Relaxed structures from a DFT study of the reaction O-Sn(NMe2)3* + H → O-Sn(NMe2)2(NMeCH2)* + H2 (hydrogen abstraction by a radical; following O-H* + Sn(NMe2)4 → O-Sn(NMe2)3* + HNMe2; the grafted Sn is bonded to one O of the surface) on α-cristobalite SiO2(101) with 4.9 single silanols per nm²

They can include metastable forms and reference structures, such as a clean host or a free molecule. Learned potentials proposed many of the starting structures, and made any amorphous part.

A slab (C6H32N3O64Si32Sn, net moment 1 μB), relaxed in r2SCAN+rVV10 with the first 40 atoms held:
138
Lattice="12.8567 0 0 -2.0524 12.6918 0 0 0 27.5" pbc="T T F"
H 7.08 2.814 6
H 3.353 5.987 6
H -0.375 9.16 6
H 8.755 12.333 6
H 1.73 0.184 6.474
H 10.859 3.357 6.474
H 7.132 6.53 6.474
H 3.405 9.703 6.474
O 5.86 1.102 7.332
O 2.133 4.275 7.332
O 11.262 7.448 7.332
O 7.535 10.621 7.332
Si 6.589 2.542 7.355
Si 2.862 5.715 7.355
Si -0.866 8.888 7.355
Si 8.264 12.061 7.355
Si 2.254 0.295 7.843
O 9.267 0.518 7.773
Si 11.383 3.467 7.843
O 5.539 3.691 7.773
Si 7.656 6.64 7.843
O 1.812 6.864 7.773
Si 3.929 9.813 7.843
O 10.941 10.037 7.773
O 0 2.816 7.898
O 9.129 5.989 7.898
O 5.402 9.162 7.898
O 1.675 12.335 7.898
Si 5.232 0.017 8.345
O 2.383 1.84 8.29
Si 1.505 3.19 8.345
O 11.512 5.013 8.29
Si 10.634 6.363 8.345
O 7.785 8.186 8.29
Si 6.907 9.536 8.345
O 4.058 11.358 8.29
O 7.806 2.577 8.414
O 4.078 5.75 8.414
O 0.351 8.923 8.414
O 9.481 12.096 8.414
Si 1.652 8.065 8.847
Si 9.111 1.722 8.854
O 10.406 2.683 8.863
Si 5.374 4.889 8.864
O 6.679 5.845 8.863
O 2.954 9.021 8.864
Si 10.78 11.239 8.851
O -0.774 12.191 8.864
O 5.212 0.64 9.838
O 1.509 3.893 9.782
O 10.655 6.999 9.828
O 6.941 10.165 9.829
O 1.459 7.48 10.339
O 10.57 10.666 10.349
O 8.975 1.155 10.365
O 5.178 4.336 10.373
O 0.116 2.196 11.208
Si 0.854 3.644 11.224
O 9.116 5.389 11.232
Si 4.551 0.473 11.308
Si 9.953 6.776 11.255
O 5.436 8.538 11.251
Si 6.247 9.941 11.258
O 1.702 11.753 11.352
O -0.227 4.812 11.537
O 3.583 1.709 11.643
O 8.964 8.014 11.572
O 5.25 11.172 11.562
Si 9.427 1.409 11.903
Si 5.599 4.538 11.929
Si 1.896 7.718 11.876
Si 11.051 10.89 11.879
O -0.352 10.252 12.134
O 10.907 0.867 12.238
O 7.082 3.945 12.192
O 3.365 7.118 12.178
O 2.015 9.281 12.241
O -1.682 12.455 12.247
O 9.476 2.983 12.259
O 2.03 3.763 12.302
O 5.74 6.117 12.286
O 5.772 0.462 12.39
Si 12.484 1.194 12.393
Si 8.625 4.345 12.378
O 11.085 6.761 12.414
Si 4.913 7.494 12.384
O 7.387 9.954 12.41
Si 1.191 10.664 12.443
Si -0.426 5.905 12.711
Si 8.731 9.111 12.738
Si 5.045 12.295 12.71
O 8.363 0.604 12.825
Si 3.244 2.799 12.835
O 0.824 6.928 12.802
O 9.981 10.132 12.844
O 4.566 3.78 12.903
O 0.003 1.881 13.819
O 8.882 5.042 13.839
O 5.145 8.2 13.85
O 1.384 11.231 13.922
H 0.986 1.973 13.99
H 9.801 5.002 14.14
O -0.713 5.151 14.131
O 4.813 11.538 14.146
O 2.739 2.131 14.17
H -0.353 4.259 14.22
H 8.702 7.427 14.207
H 6.063 8.178 14.155
O 8.422 8.349 14.151
H 5.03 10.597 14.156
H 5.709 1.392 14.538
H -0.665 12.286 14.583
H 2.415 7.987 14.758
H 0.775 8.676 14.869
H 3.521 1.379 15.215
C 1.603 8.258 15.444
C 5.519 1.548 15.597
C -0.888 12.37 15.644
Sn 2.236 11.308 15.727
H 5.514 2.626 15.785
H -1.944 12.164 15.831
H 1.397 0.705 15.928
N 4.211 0.973 15.945
H 1.253 7.321 15.9
H 6.317 1.083 16.181
N -0.025 11.451 16.37
H 4.02 8.416 16.474
N 2.018 9.17 16.49
C 3.205 8.677 17.162
C -0.532 10.627 17.188
C 3.823 1.369 17.298
H 3.729 2.458 17.36
H -1.609 10.603 17.366
H 2.869 0.922 17.574
H 2.944 7.761 17.708
H 0.123 9.917 17.684
H 3.572 9.412 17.882
H 4.579 1.048 18.02

A slab (C6H32N3O64Si32Sn, net moment 1 μB), relaxed in r2SCAN+rVV10 with the first 40 atoms held:
138
Lattice="12.8567 0 0 -2.0524 12.6918 0 0 0 27.5" pbc="T T F"
H 7.08 2.814 6
H 3.353 5.987 6
H -0.375 9.16 6
H 8.755 12.333 6
H 1.73 0.184 6.474
H 10.859 3.357 6.474
H 7.132 6.53 6.474
H 3.405 9.703 6.474
O 5.86 1.102 7.332
O 2.133 4.275 7.332
O 11.262 7.448 7.332
O 7.535 10.621 7.332
Si 6.589 2.542 7.355
Si 2.862 5.715 7.355
Si -0.866 8.888 7.355
Si 8.264 12.061 7.355
Si 2.254 0.295 7.843
O 9.267 0.518 7.773
Si 11.383 3.467 7.843
O 5.539 3.691 7.773
Si 7.656 6.64 7.843
O 1.812 6.864 7.773
Si 3.929 9.813 7.843
O 10.941 10.037 7.773
O 0 2.816 7.898
O 9.129 5.989 7.898
O 5.402 9.162 7.898
O 1.675 12.335 7.898
Si 5.232 0.017 8.345
O 2.383 1.84 8.29
Si 1.505 3.19 8.345
O 11.512 5.013 8.29
Si 10.634 6.363 8.345
O 7.785 8.186 8.29
Si 6.907 9.536 8.345
O 4.058 11.358 8.29
O 7.806 2.577 8.414
O 4.078 5.75 8.414
O 0.351 8.923 8.414
O 9.481 12.096 8.414
Si 1.651 8.068 8.848
Si 10.779 11.24 8.85
Si 9.11 1.721 8.856
O 10.406 2.682 8.863
Si 5.373 4.888 8.866
O 6.679 5.843 8.863
O 2.956 9.018 8.865
O -0.774 12.19 8.865
O 5.219 0.646 9.833
O 1.514 3.893 9.78
O 10.662 6.99 9.832
O 6.948 10.152 9.834
O 10.563 10.671 10.348
O 8.975 1.158 10.368
O 5.167 4.339 10.376
O 1.446 7.512 10.351
O 0.138 2.168 11.199
Si 0.87 3.617 11.221
O 9.137 5.355 11.226
Si 4.569 0.439 11.303
Si 9.966 6.745 11.258
O 5.476 8.491 11.254
Si 6.268 9.906 11.269
O 1.746 11.7 11.303
O -0.223 4.775 11.537
O 8.976 7.978 11.585
O 5.258 11.122 11.583
O 3.576 1.652 11.656
Si 9.426 1.389 11.911
Si 5.59 4.508 11.936
Si 1.899 7.715 11.887
Si 11.059 10.882 11.873
O 3.369 7.107 12.147
O -0.338 10.246 12.103
O 10.916 0.858 12.23
O 7.082 3.925 12.169
O 9.47 2.959 12.293
O 2.049 3.74 12.29
O 5.725 6.081 12.329
O 2.001 9.259 12.335
O -1.68 12.44 12.272
O 5.794 0.431 12.374
Si 12.492 1.185 12.394
Si 8.62 4.324 12.375
O 11.103 6.729 12.416
Si 4.915 7.47 12.389
O 7.414 9.919 12.417
Si 1.2 10.673 12.439
Si -0.412 5.866 12.709
Si 8.757 9.081 12.749
Si 5.055 12.254 12.725
O 8.378 0.562 12.827
Si 3.239 2.751 12.842
O 0.838 6.892 12.804
O 10.008 10.103 12.845
O 4.572 3.721 12.905
O 0.01 1.883 13.815
O 8.858 5.048 13.829
O 5.104 8.196 13.849
O 1.371 11.342 13.873
H 1.001 1.978 13.992
O -0.68 5.118 14.137
H -0.611 8.654 14.078
O 2.699 2.094 14.166
H -0.351 4.211 14.21
H 9.766 4.984 14.155
H 8.676 7.373 14.182
H 6.005 8.176 14.196
O 8.501 8.323 14.173
H 4.93 10.551 14.153
O 4.829 11.511 14.163
H -0.535 12.491 14.532
H 5.704 1.212 14.566
H 1.555 7.094 15.046
H 3.53 1.278 15.246
C -0.635 8.562 15.173
H -0.966 7.546 15.414
H -1.375 9.292 15.513
C -0.962 12.171 15.477
C 5.527 1.337 15.63
N 0.664 8.875 15.688
H 10.829 12.323 15.661
Sn 2.027 11.168 15.768
H 5.601 2.403 15.866
C 1.488 7.731 15.937
N 4.184 0.832 15.953
H 6.293 0.792 16.186
H 2.488 8.036 16.246
N -0.204 11.631 16.337
H 1.038 7.104 16.72
C 3.792 1.257 17.297
H 3.948 2.333 17.425
H 2.737 1.046 17.465
C -0.731 11.182 17.611
H -0.503 10.121 17.728
H -1.809 11.339 17.686
H 4.386 0.734 18.055
H -0.226 11.717 18.418

A slab (C6H32N3O64Si32Sn, net moment 1 μB), relaxed in r2SCAN+rVV10 with the first 40 atoms held:
138
Lattice="12.8567 0 0 -2.0524 12.6918 0 0 0 27.5" pbc="T T F"
H 7.08 2.814 6
H 3.353 5.987 6
H -0.375 9.16 6
H 8.755 12.333 6
H 1.73 0.184 6.474
H 10.859 3.357 6.474
H 7.132 6.53 6.474
H 3.405 9.703 6.474
O 5.86 1.102 7.332
O 2.133 4.275 7.332
O 11.262 7.448 7.332
O 7.535 10.621 7.332
Si 6.589 2.542 7.355
Si 2.862 5.715 7.355
Si -0.866 8.888 7.355
Si 8.264 12.061 7.355
Si 2.254 0.295 7.843
O 9.267 0.518 7.773
Si 11.383 3.467 7.843
O 5.539 3.691 7.773
Si 7.656 6.64 7.843
O 1.812 6.864 7.773
Si 3.929 9.813 7.843
O 10.941 10.037 7.773
O 0 2.816 7.898
O 9.129 5.989 7.898
O 5.402 9.162 7.898
O 1.675 12.335 7.898
Si 5.232 0.017 8.345
O 2.383 1.84 8.29
Si 1.505 3.19 8.345
O 11.512 5.013 8.29
Si 10.634 6.363 8.345
O 7.785 8.186 8.29
Si 6.907 9.536 8.345
O 4.058 11.358 8.29
O 7.806 2.577 8.414
O 4.078 5.75 8.414
O 0.351 8.923 8.414
O 9.481 12.096 8.414
Si 10.774 11.236 8.848
Si 9.109 1.721 8.852
O 10.407 2.68 8.863
Si 5.376 4.891 8.86
O 6.68 5.845 8.864
Si 1.65 8.068 8.861
O 2.957 9.017 8.862
O -0.776 12.187 8.866
O 5.26 0.637 9.832
O 1.536 3.845 9.814
O 10.661 6.996 9.827
O 6.936 10.168 9.826
O 10.502 10.656 10.328
O 8.954 1.155 10.36
O 5.181 4.333 10.368
O 1.454 7.545 10.379
O 0.084 2.158 11.203
O 9.151 5.355 11.225
O 5.472 8.51 11.25
Si 4.586 0.397 11.278
Si 0.869 3.579 11.25
Si 9.971 6.753 11.258
Si 6.261 9.926 11.264
O 1.746 11.678 11.273
O 3.594 1.628 11.595
O -0.163 4.781 11.579
O 8.967 7.97 11.589
O 5.253 11.144 11.585
Si 11.036 10.844 11.843
Si 9.404 1.388 11.899
Si 5.613 4.528 11.919
Si 1.89 7.76 11.929
O -0.36 10.197 11.972
O 10.877 0.807 12.209
O 7.097 3.942 12.18
O 3.366 7.151 12.176
O -1.69 12.408 12.226
O 9.489 2.958 12.27
O 5.714 6.095 12.312
O 5.76 0.4 12.405
Si 12.448 1.125 12.358
O 2.016 3.592 12.38
Si 8.644 4.327 12.376
O 11.115 6.735 12.403
Si 4.918 7.496 12.395
O 1.984 9.302 12.385
O 7.417 9.944 12.397
Si 1.126 10.69 12.421
Si -0.399 5.892 12.733
Si 8.738 9.082 12.745
Si 5.053 12.257 12.747
O 8.34 0.607 12.829
Si 3.314 2.692 12.799
O 0.843 6.917 12.842
O 10.006 10.08 12.842
O 4.583 3.723 12.871
O -0.054 1.806 13.807
O 8.889 5.029 13.836
O 1.111 11.396 13.842
O 5.151 8.21 13.851
H 0.911 1.841 13.964
H 9.808 5.006 14.14
O -0.716 5.13 14.145
O 2.956 1.946 14.166
H -0.403 4.22 14.205
H 8.684 7.413 14.232
H 6.07 8.234 14.153
O 8.409 8.335 14.159
H 4.83 10.56 14.166
O 4.905 11.522 14.19
Sn 3.966 0.157 15.079
H 5.81 2.708 15.199
H -0.757 10.879 15.33
H 1.728 9.756 15.602
H 3.49 9.816 15.783
H 3.655 2.793 16.035
N 1.85 0.046 16.054
H 1.548 2.05 16.158
C 5.664 2.824 16.273
C 2.534 10.038 16.279
C -0.748 11.409 16.282
C 1.158 1.058 16.362
H 5.804 3.88 16.532
N 4.333 2.336 16.64
N 2.402 11.421 16.698
H -1.756 11.46 16.698
H 0.164 0.962 16.8
H 6.423 2.234 16.791
H -0.077 10.879 16.957
H 4.513 11.643 16.951
H 2.488 9.393 17.168
C 3.561 11.819 17.473
H 5.552 0.185 17.732
C 4.02 2.568 18.044
H 3.023 2.191 18.273
H 4.068 3.631 18.317
H 3.588 11.242 18.407
H 4.734 2.03 18.669

A slab (C6H32N3O64Si32Sn, net moment 1 μB), relaxed in r2SCAN+rVV10 with the first 40 atoms held:
138
Lattice="12.8567 0 0 -2.0524 12.6918 0 0 0 27.5" pbc="T T F"
H 7.08 2.814 6
H 3.353 5.987 6
H -0.375 9.16 6
H 8.755 12.333 6
H 1.73 0.184 6.474
H 10.859 3.357 6.474
H 7.132 6.53 6.474
H 3.405 9.703 6.474
O 5.86 1.102 7.332
O 2.133 4.275 7.332
O 11.262 7.448 7.332
O 7.535 10.621 7.332
Si 6.589 2.542 7.355
Si 2.862 5.715 7.355
Si -0.866 8.888 7.355
Si 8.264 12.061 7.355
Si 2.254 0.295 7.843
O 9.267 0.518 7.773
Si 11.383 3.467 7.843
O 5.539 3.691 7.773
Si 7.656 6.64 7.843
O 1.812 6.864 7.773
Si 3.929 9.813 7.843
O 10.941 10.037 7.773
O 0 2.816 7.898
O 9.129 5.989 7.898
O 5.402 9.162 7.898
O 1.675 12.335 7.898
Si 5.232 0.017 8.345
O 2.383 1.84 8.29
Si 1.505 3.19 8.345
O 11.512 5.013 8.29
Si 10.634 6.363 8.345
O 7.785 8.186 8.29
Si 6.907 9.536 8.345
O 4.058 11.358 8.29
O 7.806 2.577 8.414
O 4.078 5.75 8.414
O 0.351 8.923 8.414
O 9.481 12.096 8.414
Si 10.775 11.238 8.846
Si 9.109 1.72 8.852
O 10.407 2.68 8.862
Si 5.377 4.889 8.853
O 6.679 5.846 8.864
Si 1.652 8.066 8.855
O 2.954 9.02 8.863
O -0.775 12.188 8.866
O 5.243 0.649 9.835
O 1.52 3.847 9.811
O 10.67 7.006 9.823
O 6.923 10.172 9.826
O 5.186 4.294 10.345
O 10.521 10.659 10.332
O 8.955 1.15 10.356
O 1.475 7.507 10.364
O 0.12 2.146 11.242
O 9.206 5.336 11.217
O 1.751 11.665 11.224
Si 4.593 0.389 11.293
Si 0.873 3.582 11.256
Si 9.995 6.75 11.258
O 5.485 8.51 11.261
Si 6.266 9.93 11.276
O -0.166 4.771 11.602
O 8.973 7.951 11.597
O 5.254 11.134 11.622
O 3.584 1.594 11.672
Si 11.051 10.837 11.847
Si 9.425 1.367 11.892
Si 5.668 4.504 11.877
Si 1.935 7.708 11.905
O -0.34 10.186 11.983
O 7.148 3.906 12.119
O 10.898 0.768 12.173
O 5.78 6.074 12.229
O 3.408 7.106 12.171
O 9.538 2.936 12.267
O 2.025 9.266 12.326
Si 1.17 10.643 12.344
O -1.659 12.395 12.251
O 5.756 0.374 12.42
Si 12.46 1.107 12.383
O 2.053 3.637 12.351
Si 8.688 4.302 12.359
O 11.147 6.759 12.395
Si 4.966 7.457 12.384
O 7.441 9.944 12.388
Si -0.385 5.898 12.745
Si 8.751 9.072 12.745
O 8.358 0.599 12.825
Si 3.34 2.752 12.786
O 0.883 6.899 12.838
O 10.029 10.061 12.838
Si 5.063 12.254 12.782
O 4.641 3.721 12.851
O -0.11 1.771 13.846
O 8.899 5.009 13.819
O 1.253 11.394 13.754
O 5.211 8.083 13.865
H 0.829 1.827 14.093
H 6.131 8.247 14.115
O 2.894 2.157 14.215
H 9.804 4.972 14.158
O -0.723 5.177 14.169
O 8.419 8.342 14.165
H -0.356 4.297 14.309
H 8.694 7.421 14.253
O 4.971 11.607 14.256
H 4.374 10.863 14.488
H 3.437 1.538 14.799
H 1.961 8.576 14.923
H -1.16 11.561 14.857
H 6.109 0.74 15.413
H 3.515 7.995 15.519
C 2.683 8.669 15.735
Sn 1.693 11.405 15.652
N 3.201 10.042 15.808
H 10.838 10.348 15.812
C -1.325 11.192 15.869
H 5.473 2.282 16.011
N 4.102 0.7 16.071
C 5.477 1.198 16.171
N -0.065 10.756 16.459
H -1.799 11.99 16.455
H 2.197 8.35 16.667
H 5.009 9.532 16.716
C 4.157 10.193 16.905
H 4.535 11.215 16.944
H 2.252 0.83 17.086
H 3.216 2.313 17.072
H 5.917 1.007 17.158
C 3.267 1.223 17.159
C -0.095 10.366 17.776
H 3.738 9.925 17.885
H 3.665 0.975 18.151
H 0.795 9.95 18.226
H -1.018 10.435 18.334

A slab (C6H32N3O64Si32Sn, net moment 1 μB), relaxed in r2SCAN+rVV10 with the first 40 atoms held:
138
Lattice="12.8567 0 0 -2.0524 12.6918 0 0 0 27.5" pbc="T T F"
H 7.08 2.814 6
H 3.353 5.987 6
H -0.375 9.16 6
H 8.755 12.333 6
H 1.73 0.184 6.474
H 10.859 3.357 6.474
H 7.132 6.53 6.474
H 3.405 9.703 6.474
O 5.86 1.102 7.332
O 2.133 4.275 7.332
O 11.262 7.448 7.332
O 7.535 10.621 7.332
Si 6.589 2.542 7.355
Si 2.862 5.715 7.355
Si -0.866 8.888 7.355
Si 8.264 12.061 7.355
Si 2.254 0.294 7.843
O 9.266 0.518 7.774
Si 11.383 3.467 7.843
O 5.539 3.691 7.774
Si 7.656 6.64 7.843
O 1.812 6.864 7.774
Si 3.929 9.813 7.843
O 10.942 10.037 7.774
O 0 2.816 7.898
O 9.129 5.989 7.898
O 5.402 9.162 7.898
O 1.675 12.335 7.898
Si 5.232 0.017 8.345
O 2.383 1.84 8.29
Si 1.505 3.19 8.345
O 11.512 5.013 8.29
Si 10.634 6.363 8.345
O 7.785 8.186 8.29
Si 6.907 9.536 8.345
O 4.058 11.358 8.29
O 7.806 2.577 8.414
O 4.078 5.75 8.414
O 0.351 8.923 8.414
O 9.48 12.096 8.414
Si 10.775 11.238 8.847
Si 9.109 1.72 8.853
O 10.408 2.679 8.863
Si 5.377 4.889 8.854
O 6.679 5.846 8.865
Si 1.652 8.066 8.855
O 2.954 9.02 8.864
O -0.775 12.188 8.866
O 5.243 0.648 9.836
O 1.521 3.848 9.811
O 10.67 7.007 9.822
O 6.923 10.172 9.826
O 5.185 4.294 10.345
O 10.521 10.659 10.332
O 8.955 1.15 10.357
O 1.475 7.508 10.364
O 0.123 2.145 11.242
O 9.207 5.336 11.215
O 1.751 11.666 11.228
Si 4.594 0.389 11.294
Si 0.874 3.582 11.256
Si 9.995 6.75 11.257
O 5.484 8.511 11.26
Si 6.266 9.93 11.276
O -0.166 4.77 11.602
O 8.973 7.95 11.596
O 5.255 11.135 11.622
O 3.586 1.594 11.673
Si 11.05 10.837 11.848
Si 9.426 1.368 11.892
Si 5.669 4.505 11.877
Si 1.935 7.708 11.905
O -0.341 10.185 11.983
O 7.148 3.907 12.118
O 10.899 0.77 12.171
O 5.78 6.074 12.228
O 3.408 7.106 12.172
O 9.539 2.937 12.267
O 2.025 9.265 12.328
Si 1.169 10.641 12.346
O -1.66 12.394 12.252
O 5.757 0.373 12.422
Si 12.46 1.107 12.384
O 2.054 3.638 12.351
Si 8.688 4.303 12.358
O 11.147 6.759 12.395
Si 4.967 7.458 12.384
O 7.441 9.942 12.388
Si -0.386 5.897 12.745
Si 8.751 9.071 12.745
O 8.359 0.601 12.825
Si 3.341 2.753 12.786
O 0.883 6.897 12.838
O 10.029 10.06 12.838
Si 5.065 12.255 12.782
O 4.642 3.722 12.852
O -0.111 1.773 13.846
O 8.899 5.012 13.817
O 1.249 11.39 13.758
O 5.212 8.084 13.864
H 0.828 1.827 14.095
H 6.132 8.247 14.114
O 2.893 2.159 14.215
H 9.805 4.974 14.157
O -0.724 5.177 14.169
H 8.69 7.415 14.248
O 8.42 8.338 14.164
H -0.358 4.296 14.309
O 4.974 11.608 14.256
H 4.383 10.86 14.492
H 3.435 1.536 14.797
H 1.986 8.571 14.925
H -1.175 11.462 14.858
H 6.107 0.752 15.396
H 3.533 7.994 15.54
Sn 1.711 11.404 15.65
C 2.701 8.67 15.744
N 3.218 10.043 15.809
H 10.85 10.327 15.924
C -1.31 11.171 15.899
H 5.462 2.29 15.996
N 4.104 0.697 16.067
C 5.476 1.206 16.157
H -1.767 12.011 16.437
N -0.035 10.776 16.482
H 2.206 8.36 16.674
H 5.022 9.539 16.729
C 4.169 10.201 16.91
H 4.547 11.223 16.944
H 2.26 0.818 17.095
H 5.924 1.019 17.142
H 3.216 2.307 17.07
C 3.273 1.217 17.16
C -0.03 10.433 17.817
H 3.746 9.94 17.89
H 3.678 0.973 18.149
H 0.882 10.038 18.245
H -0.977 10.242 18.304
